Relaxed structures: amorphous Si0.6Sr0.4O0.97N0.42 on GaN

The learned potential PET-MAD made the insulator by melting and quenching. DFT then relaxed each cell, the stacks only partly.

A periodic stack with two interfaces, and hydrogen caps where the channel is cut (Ga120H18N144O56Si31Sr21), relaxed in r2SCAN:
390
Lattice="9.5674 5.5237 0 -9.5674 5.5237 0 0 0 49.4279" pbc="T T T"
Ga -0.036 5.542 0.049
Ga 4.775 8.263 0.007
Ga -1.479 8.389 0.033
Ga -0.172 10.796 0.034
Ga -1.613 2.748 0.067
Ga 1.558 2.72 0.078
Ga 6.389 5.631 0.078
Ga -3.216 5.522 0.177
N 3.142 7.355 0.527
N -0.037 1.722 0.586
N 3.287 1.951 0.553
N -7.969 4.641 0.583
N 4.752 4.676 0.563
N -3.118 7.39 0.571
N 0.098 7.393 0.577
N -4.812 4.6 0.658
N -1.617 4.608 0.708
N 1.53 4.579 0.663
N -3.209 1.907 0.751
N 7.823 4.615 0.89
Ga 3.215 1.862 2.547
Ga 4.779 4.61 2.549
Ga 3.171 7.362 2.53
Ga -3.193 1.845 2.643
Ga -0.011 1.814 2.576
Ga -4.793 4.592 2.611
Ga -1.593 4.6 2.639
Ga 1.59 4.605 2.601
Ga -3.182 7.387 2.576
Ga 0.024 7.375 2.557
Ga 1.595 10.124 2.558
Ga 7.957 4.611 2.721
N 0 0 3.237
N -4.784 2.762 3.237
N -1.595 2.762 3.237
N 1.595 2.762 3.237
N 4.784 2.762 3.237
N -6.378 5.524 3.237
N -3.189 5.524 3.237
N 0 5.524 3.237
N 3.189 5.524 3.237
N 6.378 5.524 3.237
N -1.595 8.286 3.237
N 1.595 8.286 3.237
Ga 0 0 5.194
Ga -4.784 2.762 5.194
Ga -1.595 2.762 5.194
Ga 1.595 2.762 5.194
Ga 4.784 2.762 5.194
Ga -6.378 5.524 5.194
Ga -3.189 5.524 5.194
Ga 0 5.524 5.194
Ga 3.189 5.524 5.194
Ga 6.378 5.524 5.194
Ga -1.595 8.286 5.194
Ga 1.595 8.286 5.194
N -3.189 1.841 5.835
N 0 1.841 5.835
N 3.189 1.841 5.835
N -7.973 4.603 5.835
N -4.784 4.603 5.835
N -1.595 4.603 5.835
N 1.595 4.603 5.835
N 4.784 4.603 5.835
N 7.973 4.603 5.835
N -3.189 7.365 5.835
N 0 7.365 5.835
N 3.189 7.365 5.835
Ga -3.189 1.841 7.792
Ga 0 1.841 7.792
Ga 3.189 1.841 7.792
Ga -7.973 4.603 7.792
Ga -4.784 4.603 7.792
Ga -1.595 4.603 7.792
Ga 1.595 4.603 7.792
Ga 4.784 4.603 7.792
Ga 7.973 4.603 7.792
Ga -3.189 7.365 7.792
Ga 0 7.365 7.792
Ga 3.189 7.365 7.792
N 0 0 8.432
N -4.784 2.762 8.432
N -1.595 2.762 8.432
N 1.595 2.762 8.432
N 4.784 2.762 8.432
N -6.378 5.524 8.432
N -3.189 5.524 8.432
N 0 5.524 8.432
N 3.189 5.524 8.432
N 6.378 5.524 8.432
N -1.595 8.286 8.432
N 1.595 8.286 8.432
Ga 0 0 10.389
Ga -4.784 2.762 10.389
Ga -1.595 2.762 10.389
Ga 1.595 2.762 10.389
Ga 4.784 2.762 10.389
Ga -6.378 5.524 10.389
Ga -3.189 5.524 10.389
Ga 0 5.524 10.389
Ga 3.189 5.524 10.389
Ga 6.378 5.524 10.389
Ga -1.595 8.286 10.389
Ga 1.595 8.286 10.389
N -3.189 1.841 11.029
N 0 1.841 11.029
N 3.189 1.841 11.029
N -7.973 4.603 11.029
N -4.784 4.603 11.029
N -1.595 4.603 11.029
N 1.595 4.603 11.029
N 4.784 4.603 11.029
N 7.973 4.603 11.029
N -3.189 7.365 11.029
N 0 7.365 11.029
N 3.189 7.365 11.029
H -3.189 1.841 12.049
H 0 1.841 12.049
H 3.189 1.841 12.049
H -7.973 4.603 12.049
H -1.595 4.603 12.049
H 4.784 4.603 12.049
H -3.189 7.365 12.049
H 0 7.365 12.049
H 3.189 7.365 12.049
H -3.189 1.841 16.009
H 0 1.841 16.009
H 3.189 1.841 16.009
H -7.973 4.603 16.009
H -1.595 4.603 16.009
H 4.784 4.603 16.009
H -3.189 7.365 16.009
H 0 7.365 16.009
H 3.189 7.365 16.009
N -3.189 1.841 17.029
N 0 1.841 17.029
N 3.189 1.841 17.029
N -7.973 4.603 17.029
N -4.784 4.603 17.029
N -1.595 4.603 17.029
N 1.595 4.603 17.029
N 4.784 4.603 17.029
N 7.973 4.603 17.029
N -3.189 7.365 17.029
N 0 7.365 17.029
N 3.189 7.365 17.029
Ga 0 0 17.669
Ga -4.784 2.762 17.669
Ga -1.595 2.762 17.669
Ga 1.595 2.762 17.669
Ga 4.784 2.762 17.669
Ga -6.378 5.524 17.669
Ga -3.189 5.524 17.669
Ga 0 5.524 17.669
Ga 3.189 5.524 17.669
Ga 6.378 5.524 17.669
Ga -1.595 8.286 17.669
Ga 1.595 8.286 17.669
N 0 0 19.626
N -4.784 2.762 19.626
N -1.595 2.762 19.626
N 1.595 2.762 19.626
N 4.784 2.762 19.626
N -6.378 5.524 19.626
N -3.189 5.524 19.626
N 0 5.524 19.626
N 3.189 5.524 19.626
N 6.378 5.524 19.626
N -1.595 8.286 19.626
N 1.595 8.286 19.626
Ga -3.189 1.841 20.266
Ga 0 1.841 20.266
Ga 3.189 1.841 20.266
Ga -7.973 4.603 20.266
Ga -4.784 4.603 20.266
Ga -1.595 4.603 20.266
Ga 1.595 4.603 20.266
Ga 4.784 4.603 20.266
Ga 7.973 4.603 20.266
Ga -3.189 7.365 20.266
Ga 0 7.365 20.266
Ga 3.189 7.365 20.266
N -3.189 1.841 22.223
N 0 1.841 22.223
N 3.189 1.841 22.223
N -7.973 4.603 22.223
N -4.784 4.603 22.223
N -1.595 4.603 22.223
N 1.595 4.603 22.223
N 4.784 4.603 22.223
N 7.973 4.603 22.223
N -3.189 7.365 22.223
N 0 7.365 22.223
N 3.189 7.365 22.223
Ga 0 0 22.863
Ga -4.784 2.762 22.863
Ga -1.595 2.762 22.863
Ga 1.595 2.762 22.863
Ga 4.784 2.762 22.863
Ga -6.378 5.524 22.863
Ga -3.189 5.524 22.863
Ga 0 5.524 22.863
Ga 3.189 5.524 22.863
Ga 6.378 5.524 22.863
Ga -1.595 8.286 22.863
Ga 1.595 8.286 22.863
N 0 0 24.82
N -4.784 2.762 24.82
N -1.595 2.762 24.82
N 1.595 2.762 24.82
N 4.784 2.762 24.82
N -6.378 5.524 24.82
N -3.189 5.524 24.82
N 0 5.524 24.82
N 3.189 5.524 24.82
N 6.378 5.524 24.82
N -1.595 8.286 24.82
N 1.595 8.286 24.82
Ga -3.205 1.859 25.45
Ga 0.006 1.85 25.414
Ga 1.599 4.601 25.446
Ga -6.371 7.361 25.438
Ga -1.59 10.105 25.419
Ga -4.779 4.61 25.479
Ga -1.593 4.578 25.513
Ga 4.807 4.606 25.504
Ga -3.19 7.356 25.457
Ga 0.004 7.368 25.531
Ga 3.179 7.376 25.486
Ga 1.585 10.13 25.496
N 0.068 1.866 27.324
N -1.562 10.004 27.33
N -3.264 1.89 27.37
N -4.784 4.638 27.394
N 1.649 4.592 27.378
N -3.194 7.321 27.371
N -6.337 7.376 27.353
N 3.12 7.378 27.432
N -1.546 4.469 27.495
N 4.898 4.638 27.542
N 1.533 10.157 27.464
N -0.003 7.331 27.601
Ga -0.121 0.083 28.003
Ga 1.643 2.734 27.977
Ga -6.382 5.546 28.037
Ga 3.229 5.549 28
Ga 6.614 5.628 28.015
Ga -1.579 2.528 28.106
Ga -4.849 2.811 28.122
Ga 0.033 5.427 28.071
Ga -3.149 5.469 28.12
Ga -4.75 8.249 28.058
Ga -1.677 8.218 28.091
Ga 1.597 8.344 28.22
N 8.025 6.35 29.381
N 1.89 2.747 29.907
N -5.152 2.983 29.923
O 0.481 5.118 29.932
O 3.133 5.268 29.88
N -2.809 5.711 29.923
N -6.544 5.653 29.955
N -4.818 7.979 29.997
O -2.137 8.357 30.012
O 1.645 8.827 30.101
Si 1.864 4.386 30.383
Si -6.348 7.269 30.423
Si -6.398 3.966 30.553
Si -3.352 7.175 30.6
Sr 5.344 4.942 30.932
Sr -0.653 10.025 31.013
Sr -3.519 3.877 31.422
Sr -0.866 6.081 31.641
O 3.067 2.003 32.133
O -5.967 4.203 32.105
O 1.97 4.368 32.06
N -3.297 6.961 32.277
Sr 0.401 1.912 32.63
O -1.134 3.794 32.55
O 7.075 5.158 32.593
Si 2.932 3.423 33.025
O 0.669 10.493 33.099
O 4.307 4.144 33.456
Sr -5.355 5.881 33.586
O -0.037 7.902 33.65
Sr -2.966 8.651 33.865
Si -1.621 3.806 34.094
Si 0.864 9.299 34.104
O -3.242 3.592 34.157
O 2.122 2.951 34.334
O 2.365 8.658 34.326
Sr 6.462 6.491 34.412
O -1.003 2.462 34.83
N -1.232 5.377 34.772
Si -0.13 6.709 34.867
O 4.12 6.965 35.363
Si 2.613 7.48 35.412
N 1.386 6.34 35.487
O -3.796 6.41 35.657
N 0.456 9.701 35.776
Sr 3.245 4.584 35.861
O 7.39 4.715 35.964
O -6.513 5.237 35.985
Si -2.263 6.127 36.018
N -1.24 7.539 35.951
Sr -4.506 3.948 36.161
Si -1.073 9.186 36.446
Si -7.706 4.522 36.751
Sr -0.081 1.486 36.871
O 2.449 8.35 36.996
N -2.207 5.317 37.528
O 3.328 5.985 37.934
O -2.287 2.587 37.979
Sr 0.42 6.54 38.03
O -8.2 5.258 38.066
O -0.955 8.925 38.086
Si -1.494 4.04 38.312
N -4.919 2.96 38.405
N 0.197 3.692 38.352
Si 3.251 7.538 38.418
O 5.964 3.757 38.58
Si -3.573 2.251 38.957
Sr -4.043 6.681 38.98
Si -2.124 9.188 39.24
N 2.203 7.595 39.706
O 8.149 5.048 39.933
Si 0.1 3.961 40.044
O -1.594 4.204 40.011
Sr 4.338 4.943 39.987
N 6.089 6.801 40.208
O 0.657 5.457 40.395
N -2.264 7.948 40.384
Sr 1.472 9.964 40.413
O -5.796 6.027 40.587
Si 7.287 5.961 41.027
Si 1.771 6.649 41.077
O 0.531 2.899 41.211
O 6.302 4.722 41.674
O 2.845 5.639 41.764
O -4.628 8.07 41.822
Si -3.004 8.579 41.797
Sr -1.269 6.211 42.027
Si -5.124 6.425 41.993
O 0.831 7.585 41.95
N -1.503 1.263 42.245
O -3.807 5.583 42.361
Si -0.254 2.291 42.582
O -8.294 4.819 42.69
O -2.109 8.309 43.07
O -6.251 6.521 43.217
O -0.687 3.708 43.381
Sr 2.977 3.63 43.478
O 0.904 1.736 43.628
Si -7.698 5.833 43.748
Sr -3.563 3.793 43.981
Sr 6.558 5.458 44.069
O -0.016 6.158 44.143
Sr 0.115 8.62 44.242
O 5.061 3.797 44.612
Si -0.24 4.714 44.677
N -7.83 5.196 45.299
O -3.078 1.919 45.406
O 1.08 4.09 45.425
O -1.672 4.611 45.495
O -1.623 10.025 45.594
O -5.225 4.374 45.69
O -4.321 6.847 45.661
Si 4.952 2.931 45.961
O 3.285 2.993 46.104
Sr -0.157 1.074 46.391
Si -6.821 4.525 46.486
Si -4.671 5.622 46.654
Si 2.07 3.836 46.783
Si -3.155 1.901 47.036
Si 7.353 4.331 47.113
Si -1.755 4.558 47.141
O 2.12 8.825 47.337
N -3.711 8.854 47.356
O 2.634 5.12 47.545
O -3.248 5.309 47.519
N -1.841 2.944 47.592
N -6.076 5.676 47.569
O 5.02 7.965 47.643
O 1.24 2.768 47.663
O -0.544 5.443 47.683
N 6.873 5.902 47.661
N -0.789 9.45 48.002
Ga 4.993 2.916 49.207
Ga 1.65 8.391 49.158
Ga 3.096 5.493 49.342
Ga -6.362 5.608 49.417

A periodic stack with two interfaces, and hydrogen caps where the channel is cut (Ga120H18N144O56Si31Sr21), relaxed in r2SCAN:
390
Lattice="9.5674 5.5237 0 -9.5674 5.5237 0 0 0 48.9996" pbc="T T T"
Ga 3.162 5.488 0.042
Ga 1.571 2.743 0.068
Ga -3.228 5.529 0.109
Ga 9.521 5.527 0.099
Ga 1.562 8.29 0.052
Ga 4.725 8.301 0.142
Ga -6.421 5.539 0.204
N -0.074 1.866 0.604
N -1.643 4.566 0.609
N 1.567 4.585 0.632
N 7.921 4.579 0.615
N -0.026 7.328 0.605
N 6.332 7.333 0.582
N -3.177 7.393 0.576
N 3.175 1.843 0.727
N 4.754 4.573 0.666
N 3.141 7.335 0.651
N 1.566 10.131 0.705
N -4.825 4.62 0.755
Ga -0.017 7.356 2.546
Ga -0.019 1.85 2.571
Ga 3.192 1.852 2.642
Ga -1.592 4.591 2.562
Ga 1.585 4.607 2.583
Ga 4.783 4.6 2.599
Ga -3.177 7.383 2.553
Ga 3.176 7.358 2.609
Ga 6.388 7.357 2.561
Ga -1.61 10.111 2.563
Ga 1.588 10.124 2.639
Ga -4.783 4.609 2.665
N 0 0 3.237
N -4.784 2.762 3.237
N -1.595 2.762 3.237
N 1.595 2.762 3.237
N 4.784 2.762 3.237
N -6.378 5.524 3.237
N -3.189 5.524 3.237
N 0 5.524 3.237
N 3.189 5.524 3.237
N 6.378 5.524 3.237
N -1.595 8.286 3.237
N 1.595 8.286 3.237
Ga 0 0 5.194
Ga -4.784 2.762 5.194
Ga -1.595 2.762 5.194
Ga 1.595 2.762 5.194
Ga 4.784 2.762 5.194
Ga -6.378 5.524 5.194
Ga -3.189 5.524 5.194
Ga 0 5.524 5.194
Ga 3.189 5.524 5.194
Ga 6.378 5.524 5.194
Ga -1.595 8.286 5.194
Ga 1.595 8.286 5.194
N -3.189 1.841 5.835
N 0 1.841 5.835
N 3.189 1.841 5.835
N -7.973 4.603 5.835
N -4.784 4.603 5.835
N -1.595 4.603 5.835
N 1.595 4.603 5.835
N 4.784 4.603 5.835
N 7.973 4.603 5.835
N -3.189 7.365 5.835
N 0 7.365 5.835
N 3.189 7.365 5.835
Ga -3.189 1.841 7.792
Ga 0 1.841 7.792
Ga 3.189 1.841 7.792
Ga -7.973 4.603 7.792
Ga -4.784 4.603 7.792
Ga -1.595 4.603 7.792
Ga 1.595 4.603 7.792
Ga 4.784 4.603 7.792
Ga 7.973 4.603 7.792
Ga -3.189 7.365 7.792
Ga 0 7.365 7.792
Ga 3.189 7.365 7.792
N 0 0 8.432
N -4.784 2.762 8.432
N -1.595 2.762 8.432
N 1.595 2.762 8.432
N 4.784 2.762 8.432
N -6.378 5.524 8.432
N -3.189 5.524 8.432
N 0 5.524 8.432
N 3.189 5.524 8.432
N 6.378 5.524 8.432
N -1.595 8.286 8.432
N 1.595 8.286 8.432
Ga 0 0 10.389
Ga -4.784 2.762 10.389
Ga -1.595 2.762 10.389
Ga 1.595 2.762 10.389
Ga 4.784 2.762 10.389
Ga -6.378 5.524 10.389
Ga -3.189 5.524 10.389
Ga 0 5.524 10.389
Ga 3.189 5.524 10.389
Ga 6.378 5.524 10.389
Ga -1.595 8.286 10.389
Ga 1.595 8.286 10.389
N -3.189 1.841 11.029
N 0 1.841 11.029
N 3.189 1.841 11.029
N -7.973 4.603 11.029
N -4.784 4.603 11.029
N -1.595 4.603 11.029
N 1.595 4.603 11.029
N 4.784 4.603 11.029
N 7.973 4.603 11.029
N -3.189 7.365 11.029
N 0 7.365 11.029
N 3.189 7.365 11.029
H -3.189 1.841 12.049
H 0 1.841 12.049
H 3.189 1.841 12.049
H -7.973 4.603 12.049
H -1.595 4.603 12.049
H 4.784 4.603 12.049
H -3.189 7.365 12.049
H 0 7.365 12.049
H 3.189 7.365 12.049
H -3.189 1.841 16.009
H 0 1.841 16.009
H 3.189 1.841 16.009
H -7.973 4.603 16.009
H -1.595 4.603 16.009
H 4.784 4.603 16.009
H -3.189 7.365 16.009
H 0 7.365 16.009
H 3.189 7.365 16.009
N -3.189 1.841 17.029
N 0 1.841 17.029
N 3.189 1.841 17.029
N -7.973 4.603 17.029
N -4.784 4.603 17.029
N -1.595 4.603 17.029
N 1.595 4.603 17.029
N 4.784 4.603 17.029
N 7.973 4.603 17.029
N -3.189 7.365 17.029
N 0 7.365 17.029
N 3.189 7.365 17.029
Ga 0 0 17.669
Ga -4.784 2.762 17.669
Ga -1.595 2.762 17.669
Ga 1.595 2.762 17.669
Ga 4.784 2.762 17.669
Ga -6.378 5.524 17.669
Ga -3.189 5.524 17.669
Ga 0 5.524 17.669
Ga 3.189 5.524 17.669
Ga 6.378 5.524 17.669
Ga -1.595 8.286 17.669
Ga 1.595 8.286 17.669
N 0 0 19.626
N -4.784 2.762 19.626
N -1.595 2.762 19.626
N 1.595 2.762 19.626
N 4.784 2.762 19.626
N -6.378 5.524 19.626
N -3.189 5.524 19.626
N 0 5.524 19.626
N 3.189 5.524 19.626
N 6.378 5.524 19.626
N -1.595 8.286 19.626
N 1.595 8.286 19.626
Ga -3.189 1.841 20.266
Ga 0 1.841 20.266
Ga 3.189 1.841 20.266
Ga -7.973 4.603 20.266
Ga -4.784 4.603 20.266
Ga -1.595 4.603 20.266
Ga 1.595 4.603 20.266
Ga 4.784 4.603 20.266
Ga 7.973 4.603 20.266
Ga -3.189 7.365 20.266
Ga 0 7.365 20.266
Ga 3.189 7.365 20.266
N -3.189 1.841 22.223
N 0 1.841 22.223
N 3.189 1.841 22.223
N -7.973 4.603 22.223
N -4.784 4.603 22.223
N -1.595 4.603 22.223
N 1.595 4.603 22.223
N 4.784 4.603 22.223
N 7.973 4.603 22.223
N -3.189 7.365 22.223
N 0 7.365 22.223
N 3.189 7.365 22.223
Ga 0 0 22.863
Ga -4.784 2.762 22.863
Ga -1.595 2.762 22.863
Ga 1.595 2.762 22.863
Ga 4.784 2.762 22.863
Ga -6.378 5.524 22.863
Ga -3.189 5.524 22.863
Ga 0 5.524 22.863
Ga 3.189 5.524 22.863
Ga 6.378 5.524 22.863
Ga -1.595 8.286 22.863
Ga 1.595 8.286 22.863
N 0 0 24.82
N -4.784 2.762 24.82
N -1.595 2.762 24.82
N 1.595 2.762 24.82
N 4.784 2.762 24.82
N -6.378 5.524 24.82
N -3.189 5.524 24.82
N 0 5.524 24.82
N 3.189 5.524 24.82
N 6.378 5.524 24.82
N -1.595 8.286 24.82
N 1.595 8.286 24.82
Ga -1.591 4.603 25.441
Ga 4.774 4.629 25.419
Ga 7.973 4.612 25.418
Ga -3.177 7.359 25.403
Ga 0.018 7.372 25.438
Ga -0.001 1.845 25.533
Ga 3.163 1.827 25.476
Ga -7.97 4.601 25.488
Ga -4.785 4.603 25.52
Ga 1.609 4.615 25.483
Ga 3.205 7.362 25.474
Ga 6.378 7.364 25.473
N 7.958 4.603 27.317
N -7.946 4.6 27.426
N -1.569 4.636 27.37
N 4.752 4.622 27.362
N 1.641 4.688 27.424
N 6.407 7.331 27.413
N -3.164 7.392 27.369
N 0.051 7.41 27.376
N 3.281 7.37 27.392
N 0.01 1.864 27.535
N 3.18 1.85 27.477
N -4.739 4.636 27.503
Ga 4.793 2.784 27.728
Ga -1.548 8.318 27.896
Ga 6.376 5.48 28.033
Ga -3.122 5.556 28.049
Ga 0.023 5.558 27.98
Ga 1.69 8.275 28.03
Ga -4.704 2.762 28.14
Ga -1.639 2.817 28.056
Ga -0.012 10.981 28.087
Ga 1.622 2.874 28.189
Ga -6.397 5.51 28.221
Ga 3.236 5.568 28.163
N 6.299 4.787 29.806
O -0.2 5.903 29.776
O -2.823 6.063 29.841
O 2.107 8.003 29.821
O -1.983 3.174 29.858
O 1.519 3.299 29.929
O -1.501 8.253 29.878
N -0.329 10.647 29.887
O -6.517 5.503 30.014
N 4.963 8.124 30.029
N 3.585 5.718 30.105
Si -1.706 9.885 30.413
Si -1.439 6.662 30.493
Si 3.495 7.444 30.57
Sr -0.092 1.843 30.767
Si 4.905 4.843 30.797
Si -3.164 2.854 30.999
O 4.466 3.283 31.281
Sr -4.656 6.018 31.335
Sr 1.395 5.184 31.431
Sr 1.521 9.832 31.506
N -2.385 1.691 32.002
O -3.573 4.042 32.046
O -1.201 6.715 32.051
O 3.129 7.75 32.112
O -1.826 9.949 32.051
O 5.283 5.406 32.297
O 0.702 0.912 32.746
Si 6.865 5.718 32.675
O -6.305 7.117 32.828
Si 4.02 3.04 32.854
O 2.931 4.151 33.303
O 0.391 4.545 33.692
Sr -5.033 3.268 33.806
Si -7.615 6.575 33.774
O -4.24 8.335 33.768
Sr -0.936 2.469 33.965
N -7.122 5.017 34.25
Si 1.711 3.922 34.434
N 7.198 5.705 34.367
Sr -0.713 6.949 34.424
N 1.573 2.303 34.875
O -3.108 6.307 35.118
Si -3.772 7.773 35.261
O 2.406 8.138 35.356
O 4.733 6.669 35.515
Si 1.641 9.703 35.473
O -2.729 2.674 35.607
Si 7.939 4.644 35.615
O 2.093 4.912 35.648
N -0.036 9.577 35.583
Si 6.436 6.618 35.683
O -2.438 8.697 35.662
Si 3.497 7.379 36.338
O -4.892 8.091 36.357
Sr -2.333 4.824 36.892
N 7.163 5.633 36.873
O -0.03 5.973 36.861
O -5.258 3.134 37.033
O -7.347 4.736 36.987
Si 1.454 5.303 37.115
Sr 2.529 1.884 37.25
N 2.695 6.499 37.518
Si -6.105 4.221 37.928
Sr 5.809 3.912 38.043
O 1.484 4.014 38.067
O -5.192 5.525 38.236
O -2.936 7.081 38.458
Sr -0.451 7.859 38.486
Si -3.812 5.906 39.207
Si 2.877 6.938 39.169
N 2.867 8.802 39.226
N -2.912 4.522 39.418
Sr -2.86 2.045 39.524
O 2.617 1.81 39.699
N 1.398 6.43 39.85
N 4.357 6.474 39.878
O -1.957 9.609 40.082
O -4.513 6.667 40.54
Sr 1.627 3.89 40.573
Si 2.816 9.234 40.846
Si -6.189 6.711 40.985
O 0.24 8.492 41.052
Si 1.141 7.095 41.383
Si -1.04 9.489 41.426
N -1.33 2.461 41.529
N -6.591 5.151 41.513
Sr 5.468 3.453 41.565
Sr -1.818 5.142 41.626
Si 4.191 6.746 41.576
N 2.73 7.835 41.825
O -0.28 10.876 41.889
O 5.515 7.653 42.085
N 3.305 2.338 42.217
N 4.055 5.274 42.338
O 0.368 6.087 42.347
Si -0.587 1.296 42.557
O -1.947 8.848 42.603
Si -2.561 2.453 42.779
O 0.801 1.907 43.252
O -2.62 3.88 43.538
Si 2.401 2.436 43.612
N -1.864 1.199 43.775
Si 3.546 5.181 43.914
Sr -6.962 4.566 43.991
O 2.296 4.074 44.064
O 3.307 6.634 44.56
Sr -2.157 9.705 44.842
O 4.748 4.547 44.955
N -6.81 7.023 44.956
O 0.39 9.64 45.039
O -4.861 4.409 45.176
Sr 5.529 7.427 45.543
Sr -0.003 1.645 45.743
Sr -1.921 4.844 45.732
Sr 1.364 6.55 45.844
Si 3.133 1.824 46.536
Si 4.568 4.459 46.62
Si 0.158 9.331 46.624
Si -4.932 4.682 46.73
N -1.238 8.413 46.886
O -1.89 2.676 46.96
N 4.433 2.829 47.081
O -0.056 5.216 47.111
O 5.956 5.234 47.096
O 3.328 5.397 47.155
O -6.144 5.753 47.242
O 1.519 8.57 47.209
O 1.765 2.329 47.284
O -3.579 5.405 47.282
O 0.051 10.856 47.274
O -5.105 3.192 47.367
Ga -1.574 8.271 48.731
Ga -1.68 2.761 48.796
Ga -0.043 5.476 48.899
Ga 6.332 5.471 48.973
Ga -4.814 8.253 48.993
